Relaxed surfaces of Ti2CSe (P63/mmc)

Miller indices refer to the conventional cell with roughly a = 3.3 Å, c = 11.7 Å. A slab's termination, or an adsorbate's site, needn't be the most stable one. Unless it was free, the lattice is the bulk crystal's, which may come from another functional.

A (0001) slab (4 C, 4 Se and 8 Ti atoms), relaxed in r2SCAN:
16
Lattice="3.2637 0 0 0 5.653 0 0 0 26.336" pbc="T T F"
Se 1.632 0.845 7.374
Ti 0 1.779 9.136
Ti 1.632 4.828 9.239
C 1.632 2.842 10.195
C 0 0.02 10.272
Ti 0 3.752 11.311
Ti 1.632 0.987 11.377
Se 0 1.905 13.175
Se 1.632 4.732 13.161
Ti 1.632 0.926 15.025
Ti 0 3.814 14.959
C 0 0.016 16.141
C 1.632 2.847 16.064
Ti 0 2.001 17.097
Ti 1.632 4.606 17.2
Se 0 3.672 18.962

A (0001) slab (2 C, 2 Se and 4 Ti atoms), relaxed in r2SCAN with the first 3 atoms held:
8
Lattice="3.2637 0 0 -1.6319 2.8265 0 0 0 24.5122" pbc="T T F"
Se 1.632 0.942 11.344
Ti 0 1.884 13.168
C 0 0 14.253
Ti 1.632 0.942 7.405
C 0 0 8.375
Ti 0 1.884 9.527
Ti 1.632 0.942 15.444
Se 0 1.884 17.147

A (0001) slab (6 C, 6 Se and 12 Ti atoms), relaxed in r2SCAN with the first 9 atoms held:
24
Lattice="5.653 0 0 2.8265 4.8956 0 0 0 26.336" pbc="T T F"
Ti 3.769 0 11.344
Ti 0.942 1.632 11.344
Ti 3.769 3.264 11.344
Se 1.884 0 13.168
Se 4.711 1.632 13.168
Se 1.884 3.264 13.168
Ti 3.769 0 14.992
Ti 0.942 1.632 14.992
Ti 3.769 3.264 14.992
Se 3.769 0 7.365
Se 0.942 1.632 7.365
Ti 1.968 0.144 9.141
Ti 4.794 1.488 9.141
Ti 7.371 3.264 9.141
C 2.836 1.648 10.24
C 5.634 3.264 10.24
C 2.836 4.88 10.24
C 5.649 0.006 16.117
C 2.823 1.625 16.117
C 5.66 3.264 16.117
Ti 4.662 1.717 17.114
Ti 1.982 3.264 17.114
Ti 4.662 4.811 17.114
Se 3.769 3.264 18.994
